Relaxed structures from a DFT study of an O vacancy holding one H in amorphous In-Sn-Zn oxide (In:Sn:Zn = 3:1:2)

They can include metastable forms and reference structures, such as a clean host or a free molecule. Learned potentials proposed many of the starting structures, and made any amorphous part.

A periodic cell (HIn30O84Sn10Zn20, charge +1), relaxed in r2SCAN:
145
Lattice="12.2567 0 0 0 12.2567 0 0 0 12.2567" pbc="T T T"
O 4.474 4.19 0.043
O 5.518 11.109 0.043
O 7.827 3.446 0.087
O 9.348 0.898 0.297
Zn 2.645 3.289 0.261
O 9.811 6.142 0.281
Zn 7.788 7.122 0.316
In 11.567 10.231 0.266
O 11.168 3.324 0.649
O 5.985 6.382 0.774
O 0.964 8.911 0.847
O 0.139 12.193 0.939
Sn 7.589 1.45 1.065
O 0.344 6.169 1.081
Sn 9.415 4.314 1.151
Sn 6.154 4.333 1.283
In 4.667 9.826 1.367
O 3.813 0.699 1.713
Zn 10.268 7.512 1.668
O 10.191 9.654 1.667
In 10.834 1.219 1.778
O 3.125 6.609 1.841
In 7.983 9.854 1.928
In 1.983 11.895 1.964
O 2.046 3.512 2.098
In 0.156 4.358 2.137
O 7.858 5.031 2.144
O 6.211 2.482 2.161
Sn 1.277 7.525 2.333
O 8.405 7.667 2.292
O 7.478 12.071 2.253
O 9.138 2.497 2.448
O 2.983 10.166 2.429
Zn 5.835 6.975 2.669
O 5.982 9.022 2.704
O 10.48 4.897 2.984
O 5.352 4.931 3.051
O 11.54 7.819 3.176
In 3.286 4.873 3.255
In 4.849 1.233 3.407
O 11.776 2.472 3.402
O 10.415 12.122 3.456
O 1.074 5.681 3.736
Zn 8.265 6.219 3.731
In 10.677 9.88 3.745
O 1.722 0.518 3.889
Zn 1.68 2.452 3.931
O 8.335 10.195 4.022
O 2.077 8.212 4.08
O 3.705 2.851 4.182
Sn 9.949 3.213 4.249
In 8.323 0.13 4.25
O 0.36 10.435 4.317
In 3.244 10.006 4.425
Zn 12.082 0.156 4.474
Zn 6.518 3.48 4.505
O 6.564 6.955 4.497
In 11.344 6.223 4.567
O 4.609 11.72 4.582
O 6.541 1.451 4.73
O 8.269 4.326 4.795
In 6.657 9.07 4.795
O 3.595 5.557 5.297
O 9.482 6.826 5.334
O 9.361 1.674 5.416
O 4.635 8.845 5.497
In 2.086 6.882 5.638
O 10.866 4.315 5.744
O 1.541 3.014 5.842
Zn 2.323 0.285 5.913
O 10.491 9.8 5.888
In 5.505 6.203 6.104
O 5.549 3.987 6.222
In 5.602 0.26 6.337
In 3.555 3.381 6.327
O 0.373 0.068 6.399
O 0.179 6.409 6.426
In 0.426 10.105 6.404
O 2.541 10.538 6.37
O 7.965 11.93 6.522
In 9.012 5.179 6.711
O 7.449 8.755 6.66
O 3.736 1.246 6.804
In 0.406 4.327 6.914
In 9.437 8.276 6.946
Zn 9.73 11.112 7.072
Sn 8.625 1.496 7.402
O 2.34 8.009 7.366
Sn 3.949 9.324 7.401
O 7.071 5.701 7.533
O 5.342 10.795 7.579
O 6.546 1.574 7.831
O 8.589 3.442 7.76
Zn 6.573 3.668 7.838
O 4.874 7.373 7.791
O 2.277 5.04 7.902
O 10.268 0.471 7.96
O 11.988 9.009 8.015
Zn 7.163 10.166 7.954
In 12.235 1.102 8.205
O 9.885 6.578 8.175
Zn 12.002 7.108 8.241
O 9.247 9.799 8.507
O 0.22 3.163 8.634
Zn 3.469 1.078 8.784
In 3.119 6.723 8.9
O 1.707 0.357 9.02
O 3.869 3.01 9.035
In 6.474 6.789 9.21
Zn 2.113 3.715 9.386
O 3.601 9.381 9.425
O 6.795 8.766 9.624
Zn 11.221 9.703 9.604
O 8.523 1.584 9.701
H 6.546 3.709 9.713
In 6.579 0.834 9.852
O 11.9 6.202 9.946
O 7.249 11.15 9.884
O 4.619 0.053 10.006
O 4.732 5.924 10.135
Zn 8.218 3.446 10.305
Sn 9.898 6.319 10.345
Zn 4.895 3.951 10.352
O 9.92 4.282 10.415
In 5.315 10.099 10.424
O 11.688 1.252 10.476
Sn 8.515 9.642 10.512
Zn 9.843 0.527 10.681
In 11.71 3.341 10.734
O 7.897 6.272 10.651
O 10.09 8.312 10.669
O 0.487 10.318 10.746
O 2.313 7.107 10.841
In 1.198 0.166 11.033
O 10.104 10.878 10.975
O 1.376 4.138 11.17
In 2.251 9.243 11.282
Zn 0.791 6.089 11.488
O 2.715 1.649 11.553
O 6.121 1.457 11.841
Sn 4.287 0.456 12.021
O 4.237 8.669 11.975
In 4.057 6.542 12.131
O 2.691 11.269 12.094
O 7.665 9.125 12.255

A periodic cell (HIn30O84Sn10Zn20, charge +1), relaxed in HSE06:
145
Lattice="12.2567 0 0 0 12.2567 0 0 0 12.2567" pbc="T T T"
O 7.679 9.119 0.016
O 7.79 3.437 0.115
Zn 2.634 3.295 0.24
O 9.349 0.931 0.339
O 9.693 6.095 0.265
Zn 7.801 7.099 0.255
In 11.538 10.292 0.299
O 11.098 3.354 0.655
O 6.004 6.383 0.709
O 0.941 8.993 0.95
O 0.138 12.218 0.951
Sn 7.581 1.443 1.106
O 0.147 6.278 1.097
Sn 9.345 4.305 1.19
Sn 6.095 4.338 1.282
In 4.774 9.828 1.362
O 3.831 0.721 1.665
O 2.964 6.562 1.709
Zn 10.321 7.441 1.654
O 10.236 9.63 1.716
In 10.832 1.223 1.815
In 2.013 11.916 1.932
In 8.064 9.779 1.953
O 1.967 3.532 2.054
In 0.103 4.402 2.068
O 6.197 2.495 2.188
O 7.782 4.99 2.19
Sn 1.238 7.523 2.333
O 8.458 7.623 2.316
O 7.524 12.052 2.271
O 3.09 10.235 2.397
O 9.128 2.495 2.482
Zn 5.908 6.969 2.634
O 6.056 9.006 2.699
O 5.179 5.079 2.904
O 10.447 4.91 2.99
In 3.183 4.898 3.212
O 11.557 7.818 3.232
In 4.804 1.265 3.381
O 11.758 2.521 3.381
O 10.477 12.086 3.488
O 1.07 5.677 3.676
O 1.659 0.544 3.818
Zn 8.289 6.186 3.751
In 10.755 9.828 3.789
Zn 1.579 2.477 3.918
O 2.2 8.139 4.01
O 8.392 10.152 4.036
O 3.632 2.853 4.098
In 8.377 0.059 4.259
Sn 9.98 3.204 4.258
In 3.212 9.985 4.386
O 0.454 10.339 4.391
Zn 12.135 0.043 4.521
O 6.569 6.901 4.51
In 11.322 6.205 4.563
O 6.521 1.295 4.714
Zn 6.754 3.225 4.688
O 4.334 11.89 4.657
O 8.315 4.306 4.812
In 6.779 8.975 4.825
O 9.304 1.675 5.383
O 3.554 5.479 5.366
O 9.491 6.807 5.368
O 4.739 8.977 5.412
In 2.085 6.874 5.613
Zn 2.447 0.219 5.805
O 1.559 3.134 5.848
O 10.866 4.294 5.752
O 10.575 9.788 5.93
In 5.502 6.086 6.064
In 3.6 3.287 6.19
O 5.588 3.883 6.164
O 0.178 6.424 6.334
O 0.461 0.029 6.42
In 5.56 0.247 6.359
O 2.596 10.521 6.359
In 0.509 10.056 6.495
O 8.029 11.901 6.541
In 9.008 5.172 6.736
O 7.59 8.738 6.683
O 3.735 1.267 6.845
In 0.369 4.369 6.926
In 9.587 8.248 7.016
Zn 9.792 11.103 7.1
O 2.391 8.082 7.252
Sn 4.038 9.329 7.303
Sn 8.643 1.463 7.405
O 7.022 5.627 7.515
O 5.405 10.787 7.562
O 8.569 3.4 7.711
O 4.899 7.363 7.681
O 6.565 1.525 7.824
Zn 6.574 3.621 7.848
O 10.322 0.51 7.913
Zn 7.241 10.168 7.931
O 12.024 8.875 8.04
In 0.023 1.122 8.177
O 9.832 6.516 8.184
O 1.783 5.535 8.257
Zn 0.13 6.985 8.327
O 0.202 3.174 8.614
O 9.333 9.807 8.552
Zn 3.413 1.235 8.828
O 3.698 3.227 8.908
O 1.705 0.373 9.041
In 3.155 6.995 8.97
In 6.482 6.802 9.14
O 3.675 9.267 9.338
Zn 1.99 3.958 9.406
O 6.813 8.753 9.625
Zn 11.239 9.57 9.648
O 8.528 1.559 9.701
H 6.47 3.648 9.708
In 6.601 0.803 9.861
O 7.245 11.123 9.868
O 4.616 0.134 9.968
O 11.835 6.228 10.032
O 4.707 6.03 10.11
Zn 4.815 4.048 10.267
Sn 9.856 6.292 10.295
Zn 8.208 3.413 10.358
O 9.9 4.259 10.354
In 5.31 10.069 10.38
O 11.686 1.268 10.49
Sn 8.516 9.641 10.527
O 7.866 6.225 10.574
Zn 9.853 0.525 10.729
In 11.667 3.343 10.742
O 10.027 8.278 10.687
O 0.468 10.297 10.786
O 2.273 7.192 10.917
In 1.182 0.183 11.025
O 10.076 10.869 11.042
O 1.292 4.166 11.241
O 2.735 1.665 11.511
Zn 0.757 6.13 11.53
In 2.209 9.266 11.454
O 6.156 1.403 11.864
Sn 4.291 0.467 11.981
O 4.225 8.7 11.989
In 4.061 6.572 12.132
O 2.665 11.308 12.074
O 4.467 4.199 12.238
O 5.48 11.099 12.219

A periodic cell (HIn30O84Sn10Zn20, net moment 1 μB), relaxed in r2SCAN:
145
Lattice="12.2567 0 0 0 12.2567 0 0 0 12.2567" pbc="T T T"
O 7.725 9.152 -0.001
O 7.841 3.491 0.068
O 4.509 4.246 0.057
O 5.539 11.116 0.081
Zn 2.682 3.342 0.219
In 11.564 10.181 0.179
O 9.364 0.946 0.302
O 9.817 6.206 0.264
Zn 7.818 7.165 0.287
O 11.184 3.369 0.603
O 6.021 6.435 0.739
O 0.977 8.911 0.788
O 0.12 12.189 0.818
O 0.341 6.188 1.029
Sn 7.619 1.518 1.098
Sn 9.435 4.367 1.105
Sn 6.182 4.399 1.287
In 4.603 9.883 1.41
O 3.938 0.625 1.707
In 10.871 1.238 1.747
Zn 10.264 7.567 1.672
O 10.232 9.697 1.683
O 3.125 6.649 1.785
In 2.008 11.952 1.813
In 7.989 9.882 1.942
O 2.075 3.579 2.047
In 0.163 4.381 2.098
O 7.89 5.079 2.131
O 6.241 2.565 2.215
Sn 1.281 7.527 2.281
O 8.409 7.708 2.291
O 7.514 12.128 2.25
O 9.147 2.546 2.402
O 2.915 10.217 2.452
Zn 5.856 7.051 2.634
O 5.974 9.069 2.681
O 10.489 4.955 2.949
O 5.352 5.039 3.015
In 3.289 4.952 3.218
O 11.572 7.867 3.157
O 11.752 2.528 3.341
In 4.811 1.272 3.422
O 10.49 12.131 3.429
O 1.656 0.626 3.616
O 1.075 5.709 3.662
Zn 8.274 6.284 3.729
In 10.838 9.941 3.73
Zn 1.73 2.51 3.837
O 2.06 8.189 4.039
O 8.232 10.241 4.024
O 3.749 2.941 4.126
In 8.358 0.117 4.248
Sn 9.945 3.271 4.196
Zn 12.147 0.301 4.415
Zn 6.529 3.474 4.437
In 11.379 6.249 4.542
O 6.557 7.017 4.476
In 2.862 10.114 4.485
O 0.506 10.508 4.463
O 6.51 1.397 4.719
O 8.258 4.363 4.771
In 6.58 9.124 4.817
O 4.184 11.971 4.767
O 9.375 1.71 5.344
O 3.618 5.646 5.259
O 9.53 6.869 5.316
O 4.51 9.042 5.447
O 1.582 3.203 5.658
O 10.853 4.34 5.712
In 2.097 6.949 5.657
O 10.429 9.976 5.795
Zn 2.502 0.376 5.883
O 5.577 4.014 6.15
In 5.539 6.224 6.073
O 0.57 0.459 6.233
In 3.553 3.512 6.26
In 5.583 0.341 6.381
O 0.218 6.375 6.405
O 7.989 11.978 6.489
O 7.489 8.688 6.618
In 0.256 10.432 6.604
O 2.425 10.605 6.555
In 9.015 5.242 6.689
O 3.793 1.446 6.885
In 0.403 4.31 6.858
In 9.563 8.362 6.916
Zn 9.649 11.216 7.156
Sn 8.695 1.562 7.38
O 2.337 8.005 7.428
Sn 3.907 9.396 7.398
O 7.052 5.696 7.521
O 5.38 10.829 7.545
O 4.9 7.432 7.734
O 6.608 1.619 7.847
O 8.588 3.514 7.756
Zn 6.568 3.682 7.786
O 2.38 4.989 7.83
O 11.753 8.873 7.852
Zn 7.123 10.05 7.945
O 11.288 11.553 8.121
In 0.065 1.098 8.189
O 9.868 6.589 8.163
Zn 12.025 7.06 8.237
O 9.11 9.817 8.484
O 0.262 3.179 8.589
Zn 3.552 1.177 8.832
In 3.188 6.691 8.858
O 1.811 0.451 9.049
O 3.951 3.062 9.189
In 6.515 6.834 9.164
Zn 2.169 3.728 9.361
O 3.646 9.445 9.43
Zn 11.268 9.958 9.417
O 6.787 8.793 9.636
O 8.663 1.566 9.656
H 6.615 3.719 9.731
In 6.674 0.852 9.859
O 11.921 6.144 9.922
O 4.697 0.099 10.008
O 7.264 11.168 9.976
O 4.795 5.969 10.117
Zn 8.26 3.462 10.258
Sn 9.915 6.372 10.314
O 11.712 1.314 10.427
Zn 5.024 4.01 10.409
O 9.928 4.325 10.427
Sn 8.557 9.658 10.502
In 5.351 10.124 10.472
O 7.919 6.324 10.622
O 10.146 8.354 10.642
Zn 9.921 0.546 10.75
In 11.736 3.403 10.685
O 0.527 10.326 10.677
O 2.356 7.114 10.787
In 1.21 0.18 11.008
O 10.123 10.904 10.976
O 1.415 4.16 11.131
In 2.278 9.259 11.224
Zn 0.833 6.114 11.454
O 2.723 1.634 11.654
O 6.181 1.492 11.846
Sn 4.354 0.482 12.006
O 4.239 8.71 11.994
In 4.094 6.592 12.104
O 2.736 11.276 12.05

A periodic cell (HIn30O84Sn10Zn20, net moment 1 μB), relaxed in HSE06:
145
Lattice="12.2567 0 0 0 12.2567 0 0 0 12.2567" pbc="T T T"
O 7.762 9.159 0.005
O 7.831 3.505 0.098
O 4.511 4.257 0.07
O 5.532 11.086 0.058
Zn 2.679 3.354 0.206
Zn 7.822 7.164 0.246
In 11.566 10.201 0.189
O 9.373 0.981 0.324
O 9.765 6.192 0.261
O 11.148 3.408 0.6
O 6.039 6.432 0.696
O 0.966 8.926 0.797
O 0.115 12.187 0.814
O 0.285 6.223 1.018
Sn 7.625 1.538 1.126
Sn 9.409 4.375 1.142
Sn 6.162 4.414 1.316
In 4.596 9.889 1.409
O 4.004 0.544 1.723
O 3.057 6.646 1.728
Zn 10.26 7.557 1.675
O 10.25 9.7 1.701
In 10.869 1.232 1.77
In 2.028 11.954 1.777
O 2.043 3.613 2.031
In 8.002 9.863 1.956
In 0.139 4.409 2.066
O 6.242 2.583 2.241
O 7.864 5.079 2.162
Sn 1.261 7.531 2.269
O 8.409 7.71 2.304
O 7.562 12.147 2.256
O 9.144 2.565 2.415
O 2.925 10.234 2.462
Zn 5.9 7.07 2.607
O 5.971 9.076 2.665
O 5.277 5.142 2.949
O 10.481 4.965 2.958
In 3.253 4.984 3.186
O 11.574 7.866 3.172
O 11.732 2.547 3.318
In 4.784 1.28 3.433
O 10.512 12.118 3.445
O 1.616 0.651 3.527
O 1.061 5.717 3.637
In 10.884 9.933 3.728
Zn 1.713 2.521 3.801
Zn 8.276 6.287 3.75
O 2.062 8.182 4.023
O 8.181 10.248 4.028
O 3.736 2.955 4.085
Sn 9.963 3.271 4.2
In 8.374 0.096 4.254
Zn 12.184 0.28 4.422
Zn 6.641 3.344 4.546
In 11.386 6.243 4.544
O 6.556 7.021 4.488
In 2.849 10.118 4.486
O 0.527 10.502 4.495
O 6.487 1.34 4.728
O 8.284 4.351 4.784
In 6.566 9.115 4.818
O 4.13 12.011 4.798
O 3.608 5.639 5.25
O 9.342 1.719 5.321
O 9.544 6.848 5.326
O 4.506 9.076 5.438
O 1.586 3.212 5.633
In 2.105 6.956 5.644
O 10.867 4.331 5.711
O 10.442 9.94 5.777
Zn 2.516 0.363 5.965
O 5.577 3.992 6.147
In 5.54 6.192 6.053
O 0.589 0.464 6.248
In 3.552 3.511 6.194
In 5.56 0.342 6.402
O 0.239 6.357 6.389
O 8.029 11.983 6.501
O 7.497 8.716 6.609
In 0.266 10.421 6.621
O 2.426 10.585 6.568
In 9.027 5.231 6.695
In 0.419 4.298 6.846
O 3.806 1.482 6.915
In 9.548 8.355 6.904
Zn 9.675 11.186 7.147
Sn 8.695 1.552 7.381
O 2.363 7.993 7.41
Sn 3.915 9.387 7.388
O 7.052 5.693 7.5
O 5.377 10.824 7.528
O 8.575 3.497 7.717
O 4.905 7.418 7.703
Zn 6.575 3.672 7.794
O 2.378 4.993 7.833
O 6.617 1.594 7.856
O 11.772 8.877 7.853
Zn 7.131 10.06 7.952
O 9.87 6.592 8.143
O 11.313 11.549 8.111
In 0.07 1.092 8.202
Zn 12.011 7.056 8.215
O 9.125 9.804 8.486
O 0.244 3.171 8.569
In 3.197 6.69 8.846
Zn 3.563 1.209 8.867
O 1.814 0.487 9.075
In 6.514 6.837 9.135
O 3.916 3.073 9.277
Zn 2.138 3.745 9.356
O 3.661 9.442 9.416
Zn 11.269 9.95 9.422
O 6.787 8.783 9.643
O 8.656 1.567 9.674
H 6.615 3.716 9.727
In 6.691 0.836 9.876
O 11.907 6.168 9.92
O 4.713 0.116 10.025
O 7.262 11.149 9.953
O 4.799 5.995 10.108
Zn 8.267 3.453 10.311
Sn 9.911 6.367 10.295
O 11.719 1.317 10.435
Zn 5.03 4.041 10.427
O 9.937 4.329 10.373
Sn 8.559 9.651 10.497
In 5.348 10.109 10.465
O 7.925 6.318 10.569
O 10.123 8.34 10.63
In 11.716 3.397 10.688
O 0.53 10.328 10.691
Zn 9.925 0.548 10.776
O 2.361 7.119 10.771
In 1.216 0.179 11.018
O 10.117 10.894 10.986
O 1.378 4.154 11.135
In 2.273 9.254 11.228
Zn 0.829 6.125 11.445
O 2.72 1.595 11.75
O 6.207 1.459 11.872
Sn 4.376 0.467 12.016
O 4.219 8.714 12.001
O 2.741 11.266 12.041
In 4.103 6.606 12.1

A periodic cell (HIn30O84Sn10Zn20, charge -1), relaxed in r2SCAN:
145
Lattice="12.2567 0 0 0 12.2567 0 0 0 12.2567" pbc="T T T"
O 5.561 11.096 0.015
O 7.819 3.524 0.113
O 4.496 4.272 0.061
In 11.549 10.184 0.139
Zn 2.684 3.371 0.21
Zn 7.828 7.165 0.232
O 9.784 6.208 0.259
O 9.343 0.895 0.375
O 11.154 3.373 0.61
O 6.052 6.444 0.695
O 0.954 8.92 0.766
O 0.108 12.176 0.789
O 0.283 6.215 1.04
Sn 7.603 1.525 1.148
Sn 9.414 4.383 1.15
Sn 6.157 4.42 1.331
In 4.612 9.933 1.396
O 10.239 9.679 1.642
O 4.027 0.433 1.748
O 3.051 6.658 1.742
Zn 10.262 7.57 1.662
In 10.878 1.231 1.768
In 2.007 11.906 1.772
In 7.997 9.876 1.877
O 2.054 3.594 2.036
In 0.147 4.391 2.089
O 6.199 2.575 2.221
O 7.868 5.071 2.191
Sn 1.264 7.564 2.278
O 8.391 7.693 2.253
O 7.486 12.112 2.283
O 9.136 2.565 2.407
O 2.888 10.153 2.434
Zn 5.91 7.107 2.596
O 5.993 9.124 2.677
O 5.267 5.186 2.947
O 10.481 4.956 2.964
In 3.249 4.981 3.201
O 11.562 7.876 3.166
O 11.75 2.545 3.339
In 4.771 1.285 3.438
O 10.505 12.136 3.432
O 1.626 0.638 3.514
O 1.071 5.708 3.669
Zn 8.283 6.297 3.735
In 10.767 9.942 3.727
Zn 1.705 2.502 3.836
O 8.382 10.141 3.927
O 3.714 2.958 4.1
O 2.072 8.179 4.054
Sn 9.948 3.24 4.216
In 8.345 0.046 4.273
Zn 12.191 0.245 4.402
O 0.483 10.483 4.444
In 11.385 6.243 4.54
O 6.577 7.041 4.46
In 2.891 10.113 4.477
O 6.469 1.368 4.7
Zn 6.716 3.29 4.671
O 8.288 4.382 4.808
In 6.672 9.143 4.819
O 4.143 11.979 4.801
O 9.263 1.704 5.31
O 3.627 5.626 5.272
O 9.554 6.888 5.314
O 4.568 9.089 5.447
O 1.591 3.183 5.669
O 10.865 4.321 5.716
In 2.099 6.926 5.659
O 10.396 10.066 5.811
Zn 2.556 0.344 5.983
In 5.568 6.211 6.04
O 0.623 0.47 6.219
In 3.571 3.497 6.228
O 5.599 3.986 6.181
O 7.704 11.623 6.266
In 5.672 0.271 6.405
O 0.222 6.354 6.405
O 7.501 8.584 6.631
In 0.232 10.43 6.579
O 2.412 10.566 6.554
In 9.041 5.272 6.705
O 3.883 1.447 6.906
In 0.411 4.292 6.862
In 9.599 8.405 6.918
Zn 9.564 11.333 7.138
O 2.326 7.978 7.43
Sn 3.9 9.365 7.393
O 7.06 5.688 7.503
Sn 8.898 1.603 7.558
O 4.889 7.41 7.704
O 5.318 10.807 7.673
O 6.75 1.578 7.844
O 8.645 3.554 7.787
Zn 6.637 3.658 7.8
O 2.375 4.972 7.84
O 11.727 8.849 7.809
Zn 7.129 10.07 7.827
O 11.334 11.521 8.087
In 0.052 1.082 8.182
O 9.887 6.612 8.16
Zn 12.053 7.057 8.233
O 9.102 9.88 8.446
O 0.239 3.167 8.593
Zn 3.58 1.196 8.831
In 3.191 6.674 8.864
O 1.821 0.516 9.063
In 6.522 6.859 9.122
O 3.92 3.063 9.272
Zn 2.138 3.72 9.367
O 3.618 9.402 9.432
Zn 11.272 9.977 9.379
O 6.793 8.817 9.595
H 6.593 3.754 9.722
In 6.698 0.896 9.89
O 8.633 1.7 9.852
O 11.939 6.179 9.928
O 4.708 0.143 10.02
O 7.271 11.209 9.963
O 4.813 5.997 10.11
Sn 9.929 6.389 10.294
O 11.699 1.304 10.438
Zn 8.215 3.579 10.36
Zn 5.035 4.047 10.418
O 9.943 4.357 10.413
In 5.342 10.168 10.379
Sn 8.547 9.693 10.45
O 7.925 6.296 10.568
O 10.132 8.376 10.6
O 0.533 10.321 10.65
In 11.71 3.388 10.698
Zn 9.893 0.577 10.808
O 2.356 7.092 10.793
O 10.119 10.928 10.943
In 1.209 0.179 11.009
O 1.384 4.152 11.142
In 2.28 9.242 11.223
Zn 0.829 6.115 11.477
O 2.704 1.6 11.788
O 6.175 1.504 11.888
Sn 4.372 0.477 12.023
O 4.23 8.717 12.007
O 2.743 11.26 12.026
In 4.105 6.611 12.11
O 7.744 9.145 12.206

A periodic cell (HIn30O84Sn10Zn20, charge -1), relaxed in HSE06:
145
Lattice="12.2567 0 0 0 12.2567 0 0 0 12.2567" pbc="T T T"
O 5.535 11.069 0.001
O 7.816 3.53 0.125
O 4.494 4.278 0.066
Zn 2.675 3.366 0.208
Zn 7.829 7.157 0.202
In 11.562 10.209 0.166
O 9.749 6.193 0.254
O 9.36 0.93 0.389
O 11.128 3.41 0.607
O 6.056 6.432 0.675
O 0.957 8.934 0.794
O 0.114 12.181 0.8
O 0.246 6.243 1.036
Sn 7.613 1.533 1.158
Sn 9.394 4.386 1.171
Sn 6.146 4.418 1.336
In 4.617 9.912 1.396
O 4.047 0.44 1.744
O 3.006 6.642 1.714
Zn 10.262 7.555 1.668
O 10.255 9.675 1.657
In 10.876 1.229 1.792
In 2.031 11.916 1.763
In 8.015 9.852 1.886
O 2.026 3.623 2.03
In 0.125 4.416 2.068
O 6.196 2.574 2.2
O 7.845 5.068 2.2
Sn 1.246 7.558 2.28
O 8.39 7.683 2.266
O 7.523 12.124 2.281
O 9.132 2.582 2.413
O 2.922 10.189 2.452
Zn 5.969 7.102 2.58
O 6.005 9.122 2.668
O 5.235 5.211 2.913
O 10.469 4.968 2.97
In 3.233 4.999 3.181
O 11.561 7.875 3.185
O 11.731 2.566 3.32
In 4.767 1.289 3.435
O 10.518 12.129 3.442
O 1.602 0.655 3.472
O 1.057 5.718 3.65
In 10.775 9.94 3.737
Zn 1.688 2.514 3.809
Zn 8.293 6.286 3.757
O 8.372 10.139 3.925
O 2.084 8.173 4.041
O 3.709 2.961 4.065
Sn 9.953 3.245 4.216
In 8.344 0.037 4.271
Zn 12.217 0.218 4.41
In 11.386 6.238 4.546
O 6.573 7.032 4.473
In 2.905 10.104 4.482
O 0.483 10.469 4.47
O 6.448 1.361 4.697
Zn 6.757 3.261 4.722
O 8.304 4.381 4.815
In 6.678 9.129 4.814
O 4.129 11.994 4.805
O 9.238 1.713 5.283
O 3.62 5.622 5.264
O 9.568 6.878 5.331
O 4.583 9.11 5.449
O 1.605 3.203 5.654
O 10.876 4.315 5.713
In 2.104 6.93 5.651
O 10.398 10.055 5.812
Zn 2.57 0.327 6.014
In 5.561 6.199 6.04
O 0.637 0.47 6.233
In 3.583 3.475 6.17
O 5.592 3.987 6.188
O 7.691 11.632 6.251
In 5.67 0.265 6.402
O 0.239 6.342 6.389
O 7.516 8.604 6.619
In 0.236 10.422 6.59
O 2.417 10.549 6.552
In 9.044 5.268 6.709
O 3.894 1.456 6.913
In 0.423 4.286 6.855
In 9.596 8.408 6.922
Zn 9.58 11.33 7.142
O 2.352 7.977 7.411
Sn 3.908 9.361 7.39
Sn 8.875 1.594 7.547
O 7.058 5.695 7.496
O 8.63 3.538 7.749
O 4.89 7.405 7.692
O 5.313 10.803 7.668
Zn 6.635 3.657 7.812
O 11.732 8.852 7.81
Zn 7.133 10.077 7.822
O 6.746 1.562 7.853
O 2.339 5.008 7.867
O 9.887 6.611 8.145
O 11.362 11.517 8.093
In 0.075 1.069 8.193
Zn 12.037 7.049 8.214
O 9.102 9.886 8.447
O 0.222 3.15 8.57
Zn 3.592 1.22 8.848
In 3.189 6.689 8.865
O 1.832 0.527 9.087
In 6.515 6.863 9.112
O 3.89 3.08 9.302
Zn 2.111 3.74 9.365
O 3.627 9.4 9.429
Zn 11.277 9.969 9.393
O 6.79 8.813 9.603
H 6.59 3.745 9.72
In 6.715 0.88 9.897
O 8.636 1.689 9.852
O 11.921 6.204 9.93
O 4.723 0.156 10.031
O 7.268 11.195 9.966
O 4.807 6.019 10.107
Sn 9.92 6.384 10.277
O 11.713 1.306 10.449
Zn 8.232 3.56 10.387
Zn 5.019 4.069 10.42
O 9.952 4.358 10.366
Sn 8.545 9.687 10.449
In 5.339 10.172 10.361
O 7.926 6.291 10.534
O 10.102 8.362 10.573
In 11.695 3.379 10.7
O 0.536 10.32 10.677
Zn 9.905 0.57 10.824
O 2.355 7.1 10.791
In 1.22 0.18 11.02
O 10.116 10.91 10.963
O 1.352 4.146 11.148
In 2.279 9.242 11.241
Zn 0.821 6.122 11.47
O 2.718 1.583 11.816
O 6.203 1.464 11.898
Sn 4.388 0.467 12.028
O 4.207 8.706 12.024
O 2.742 11.261 12.03
In 4.104 6.613 12.115
O 7.773 9.146 12.213
